Relaxed point defects in MgZn7O8 (P3m1)

Each is one defect in a periodic cell, named by the atoms that it adds and removes. Nearby atoms may have rearranged, and its site needn't be the most stable one. Unless it was free, the lattice is the bulk crystal's, which may come from another functional.

Pb in place of one Mg atom (Mg5O48PbZn42, charge +2), loosely relaxed in r2SCAN:
96
Lattice="0 0 10.3986 9.7165 5.6098 0 0 11.2197 0" pbc="T T T"
Zn 1.668 2.912 0.017
Zn 6.363 5.599 0.02
Zn 1.69 8.319 0.019
Zn 8.049 8.523 0.018
Zn 3.355 11.208 0.017
Zn 8.031 13.931 0.018
O 3.238 5.609 1.945
O 6.477 11.22 1.945
O 1.616 2.789 1.974
O 4.858 2.805 1.958
O 0 5.61 1.96
O 6.49 5.614 1.977
O 1.609 8.424 1.976
O 4.859 8.414 1.959
O 8.1 8.4 1.975
O 3.224 11.224 1.974
O 8.107 14.034 1.976
O 9.715 5.609 2.075
Zn 3.251 3.749 2.603
Zn 6.468 3.734 2.604
Zn 0 3.751 2.603
Zn 1.622 6.529 2.604
Zn 4.842 6.55 2.604
Zn 3.249 9.344 2.603
Zn 6.466 9.36 2.603
Zn 8.094 12.139 2.603
Zn 4.872 12.16 2.602
Zn 1.699 0.98 2.705
Zn 8.014 6.592 2.707
Zn -0.001 9.255 2.707
O 1.602 0.924 4.645
O 3.235 3.75 4.569
O 0.002 3.751 4.568
O 1.631 6.545 4.569
O 4.852 6.535 4.57
O 8.115 6.536 4.646
O 3.25 9.345 4.567
O 0.002 9.369 4.646
O 6.484 9.359 4.569
O 4.864 12.145 4.568
O 8.087 12.154 4.569
O 6.47 14.954 4.569
Zn 1.62 2.83 5.188
Zn 4.839 2.793 5.182
Zn 0.001 5.633 5.183
Mg 3.239 5.61 5.179
Zn 6.457 5.597 5.19
Zn 1.646 8.403 5.19
Zn 4.88 8.404 5.184
Zn 8.1 8.443 5.19
Zn 3.261 11.206 5.189
Mg 6.478 11.22 5.178
Zn 8.077 14.012 5.19
Mg 0 0 5.266
O 3.239 5.61 7.14
O 6.478 11.22 7.139
O 1.62 2.827 7.174
O 4.856 2.804 7.164
O 0 5.614 7.165
O 6.46 5.6 7.174
O 1.639 8.405 7.174
O 4.863 8.413 7.165
O 8.098 8.437 7.174
O 3.258 11.21 7.174
O 8.08 14.014 7.174
O 0 0 7.282
Zn 1.675 0.968 7.688
Zn 8.042 6.578 7.69
Zn 0.002 9.286 7.691
Zn 6.465 3.733 7.787
Zn 0.001 3.757 7.788
Zn 3.254 3.755 7.776
Zn 1.625 6.526 7.778
Zn 4.839 6.55 7.778
Zn 3.254 9.342 7.789
Zn 6.464 9.365 7.778
Zn 8.092 12.136 7.778
Zn 4.878 12.161 7.777
O 1.705 0.985 9.744
O 8.012 6.595 9.746
O 0.002 9.251 9.746
O 0.001 3.707 9.776
O 3.272 3.763 9.758
O 6.51 3.759 9.775
O 1.624 6.506 9.759
O 4.823 6.558 9.759
O 3.212 9.366 9.776
O 6.446 9.375 9.758
O 8.091 12.117 9.759
O 4.894 12.172 9.758
Zn 4.868 2.811 10.381
Mg 3.238 5.609 10.383
Zn 4.856 8.416 10.382
Pb 0 11.216 10.388
Mg 6.477 11.221 10.384
Zn 9.715 11.216 10.382

Pb in place of one Mg atom (Mg5O48PbZn42), loosely relaxed in r2SCAN:
96
Lattice="0 0 10.3986 9.7165 5.6098 0 0 11.2197 0" pbc="T T T"
Mg 3.236 5.613 0
Mg 6.473 11.22 0
Pb 0.002 0.001 0.174
O 1.623 2.799 1.957
O 4.854 2.808 1.964
O 3.233 5.615 1.956
O 6.477 5.63 1.957
O 1.596 8.42 1.958
O 4.85 8.421 1.966
O 8.082 8.408 1.957
O 3.224 11.24 1.959
O 6.472 11.222 1.955
O 9.712 11.224 1.964
O 8.105 14.026 1.957
Zn 3.242 3.75 2.593
Zn 6.476 3.75 2.569
Zn 1.615 6.542 2.595
Zn 4.843 6.553 2.596
Zn 9.709 9.349 2.568
Zn 3.225 9.359 2.571
Zn 6.464 9.359 2.596
Zn 8.09 12.149 2.594
Zn 4.861 12.161 2.594
Zn 1.696 0.993 2.732
O 9.707 5.618 2.692
Zn 8.002 6.602 2.73
Zn 9.706 14.868 2.73
O 6.457 3.738 4.544
O 3.249 9.345 4.544
O 9.709 9.369 4.543
O 3.244 3.77 4.561
O 1.629 6.527 4.563
O 4.823 6.544 4.563
O 6.462 9.381 4.563
O 8.073 12.135 4.562
O 4.88 12.156 4.563
O 1.687 0.98 4.696
O 8.016 6.591 4.695
O 9.711 14.879 4.694
Mg 9.71 5.614 5.014
Zn 4.833 2.8 5.181
Zn 1.62 2.864 5.198
Mg 3.231 5.613 5.19
Zn 6.419 5.594 5.206
Zn 1.66 8.386 5.202
Zn 4.874 8.406 5.18
Zn 8.083 8.473 5.204
Zn 3.285 11.201 5.202
Mg 6.471 11.224 5.19
Zn 9.709 11.244 5.182
Zn 8.047 13.995 5.198
O 3.235 5.613 7.147
O 9.714 5.611 7.054
O 6.473 11.221 7.147
O 4.847 2.803 7.162
O 1.614 2.855 7.166
O 6.436 5.592 7.174
O 1.654 8.394 7.169
O 4.861 8.412 7.162
O 8.091 8.459 7.172
O 3.273 11.199 7.17
O 9.713 11.23 7.162
O 8.052 14.004 7.167
Zn 1.62 0.942 7.648
Zn 9.711 14.956 7.648
Zn 8.092 6.548 7.652
Zn 3.244 3.75 7.797
Zn 6.461 3.736 7.802
Zn 1.618 6.536 7.799
Zn 4.842 6.552 7.8
Zn 3.246 9.345 7.802
Zn 6.463 9.36 7.799
Zn 9.711 9.366 7.802
Zn 8.09 12.145 7.797
Zn 4.865 12.161 7.799
O 1.8 1.048 9.613
O 7.918 6.65 9.621
O 9.71 14.748 9.614
O 6.482 3.748 9.784
O 3.27 3.784 9.769
O 1.632 6.496 9.771
O 4.804 6.561 9.772
O 9.712 9.344 9.784
O 3.222 9.359 9.785
O 6.436 9.389 9.772
O 8.075 12.106 9.769
O 4.906 12.168 9.772
Zn 4.848 2.806 10.382
Zn 1.658 2.852 10.368
Zn 6.418 5.63 10.368
Zn 1.627 8.358 10.369
Zn 4.854 8.417 10.384
Zn 8.05 8.459 10.368
Zn 3.29 11.242 10.369
Zn 9.711 11.229 10.382
Zn 8.077 13.967 10.368

Pb in place of one Mg atom (Mg11O96PbZn84, charge +1, atomic moments summing to 0.9 μB), relaxed in r2SCAN:
192
Lattice="12.9554 0 -5.1993 -6.4777 11.2197 -5.1993 6.4777 11.2197 5.1993" pbc="T T T"
Pb 6.48 11.221 -10.368
O 8.091 8.422 -8.43
O 3.249 11.221 -8.429
O 8.094 14.015 -8.429
O 6.478 11.219 -8.148
Zn 8.098 6.538 -7.794
Zn 3.241 9.347 -7.791
Zn 9.718 9.352 -7.79
Zn 6.476 14.959 -7.79
Zn 6.482 9.262 -7.693
Zn 4.781 12.196 -7.693
Zn 8.171 12.202 -7.693
O 9.68 3.792 -5.825
O 4.841 6.546 -5.817
O 11.32 6.539 -5.82
O 8.098 6.555 -5.82
O 9.712 9.349 -5.815
O 0.004 9.367 -5.821
O 3.242 9.355 -5.815
O 1.629 12.149 -5.82
O 11.344 12.139 -5.817
O -1.555 12.162 -5.825
O 3.249 14.975 -5.817
O 6.481 14.955 -5.815
O 9.707 14.955 -5.82
O 11.31 17.706 -5.825
O 8.111 17.753 -5.821
O 6.474 9.349 -5.747
O 4.86 12.159 -5.747
O 8.1 12.151 -5.747
Zn 11.287 2.902 -5.194
Mg 3.235 5.618 -5.198
Zn 6.472 5.627 -5.21
Mg 9.702 5.639 -5.197
Zn 1.612 8.411 -5.209
Zn 4.847 8.402 -5.172
Zn 8.101 8.409 -5.168
Zn 11.344 8.411 -5.209
Zn -3.129 11.215 -5.194
Mg 0.033 11.219 -5.197
Zn 3.233 11.22 -5.168
Mg 6.478 11.22 -5.175
Zn 9.734 11.216 -5.172
Mg 12.951 11.213 -5.198
Zn 1.637 14.022 -5.21
Zn 4.853 14.041 -5.172
Zn 8.101 14.03 -5.168
Zn 11.325 14.011 -5.21
Mg 3.248 16.83 -5.198
Zn 6.478 16.838 -5.209
Mg 9.699 16.802 -5.197
Zn 11.277 19.542 -5.194
O 4.862 2.807 -3.224
O 8.106 2.802 -3.231
O 11.335 2.794 -3.224
O -0.001 5.623 -3.219
O 3.241 5.622 -3.236
O 6.482 5.611 -3.229
O 9.718 5.611 -3.235
O 12.952 5.599 -3.23
O -1.627 8.423 -3.229
O 1.614 8.417 -3.228
O 4.857 8.415 -3.197
O 8.099 8.412 -3.194
O 11.338 8.409 -3.228
O 14.565 8.407 -3.218
O -3.247 11.226 -3.224
O 0.001 11.218 -3.235
O 3.236 11.22 -3.194
O 6.478 11.22 -3.207
O 9.718 11.218 -3.197
O 12.945 11.215 -3.235
O -1.626 14.019 -3.231
O 1.619 14.021 -3.229
O 4.86 14.026 -3.197
O 8.099 14.027 -3.194
O 11.334 14.027 -3.229
O 14.572 14.027 -3.224
O 0 16.825 -3.225
O 3.249 16.822 -3.235
O 6.482 16.834 -3.228
O 9.715 16.83 -3.235
O 12.954 16.838 -3.231
O 4.871 19.629 -3.219
O 8.109 19.637 -3.23
O 11.346 19.638 -3.225
Zn 4.876 0.94 -2.603
Zn 8.092 0.938 -2.594
Zn 6.485 3.742 -2.608
Zn 3.25 3.755 -2.608
Zn 9.71 3.751 -2.59
Zn 4.865 6.539 -2.593
Zn 8.097 6.537 -2.588
Zn 11.338 6.544 -2.597
Zn 14.57 6.537 -2.599
Zn -1.623 6.553 -2.599
Zn 1.622 6.552 -2.595
Zn -0.001 9.348 -2.596
Zn 3.229 9.345 -2.595
Zn 9.726 9.343 -2.595
Zn 12.949 9.349 -2.595
Zn 6.478 9.351 -2.58
Zn -1.607 12.155 -2.59
Zn 1.613 12.159 -2.588
Zn 4.859 12.155 -2.58
Zn 8.097 12.154 -2.58
Zn 11.338 12.163 -2.593
Zn 14.557 12.157 -2.608
Zn -3.233 14.963 -2.594
Zn -0.001 14.953 -2.608
Zn 3.231 14.957 -2.593
Zn 6.479 14.971 -2.595
Zn 9.724 14.963 -2.588
Zn 12.951 14.965 -2.608
Zn 16.182 14.972 -2.602
Zn -1.624 17.746 -2.603
Zn 1.627 17.748 -2.608
Zn 4.863 17.759 -2.595
Zn 8.097 17.767 -2.596
Zn 11.33 17.753 -2.59
Zn 6.488 20.569 -2.599
O 1.796 1.034 -0.702
O 17.642 12.257 -0.7
O -0.002 20.368 -0.701
O -0.001 3.735 -0.623
O 6.496 3.744 -0.629
O 3.276 3.788 -0.629
O 1.632 6.538 -0.617
O 4.861 6.54 -0.618
O 8.117 6.531 -0.614
O 11.33 6.538 -0.62
O 3.23 9.342 -0.618
O 9.729 9.345 -0.618
O -0.002 9.36 -0.62
O 6.483 9.367 -0.593
O 12.956 9.365 -0.617
O 16.2 9.351 -0.623
O 1.597 12.145 -0.614
O 4.87 12.142 -0.593
O 8.081 12.151 -0.593
O 11.34 12.16 -0.618
O 14.516 12.163 -0.629
O -0.005 14.942 -0.629
O 3.233 14.961 -0.619
O 6.476 14.972 -0.618
O 9.719 14.984 -0.615
O 12.943 14.974 -0.63
O 1.642 17.709 -0.629
O 4.846 17.758 -0.617
O 8.107 17.763 -0.62
O 3.236 20.574 -0.623
Zn 4.874 2.815 -0.015
Zn 1.668 2.9 -0.001
Zn -0.002 5.633 -0.014
Mg 3.251 5.635 -0.001
Zn 6.486 5.617 -0.008
Zn 1.604 8.408 -0.002
Zn 4.859 8.408 -0.031
Zn 8.105 8.402 -0.027
Zn 11.351 8.405 -0.002
Zn 14.557 8.401 -0.014
Zn 3.224 11.22 -0.026
Mg 6.478 11.22 0.011
Zn 9.722 11.223 -0.03
Mg 12.929 11.219 -0.001
Zn 16.089 11.214 -0.001
Zn 1.622 14.015 -0.007
Zn 4.853 14.028 -0.03
Zn 8.105 14.038 -0.027
Zn 11.327 14.028 -0.007
Zn 14.559 14.034 -0.015
Zn 0.001 16.811 -0.015
Mg 3.254 16.807 -0.001
Zn 6.48 16.847 -0.002
Zn 1.678 19.546 -0.001
Zn 4.88 19.625 -0.014
O 3.232 5.603 1.961
O 4.837 8.397 1.959
O 8.12 8.399 1.961
O 3.215 11.208 1.961
O 6.478 11.22 2.007
O 9.743 11.21 1.959
O 12.965 11.217 1.961
O 4.854 14.052 1.959
O 8.1 14.052 1.96
O 3.237 16.839 1.961
Zn 6.477 9.301 2.498
Zn 4.817 12.18 2.499
Zn 8.14 12.179 2.498
Zn 3.229 9.342 2.586
Zn 9.729 9.344 2.586
Zn 6.477 14.973 2.586
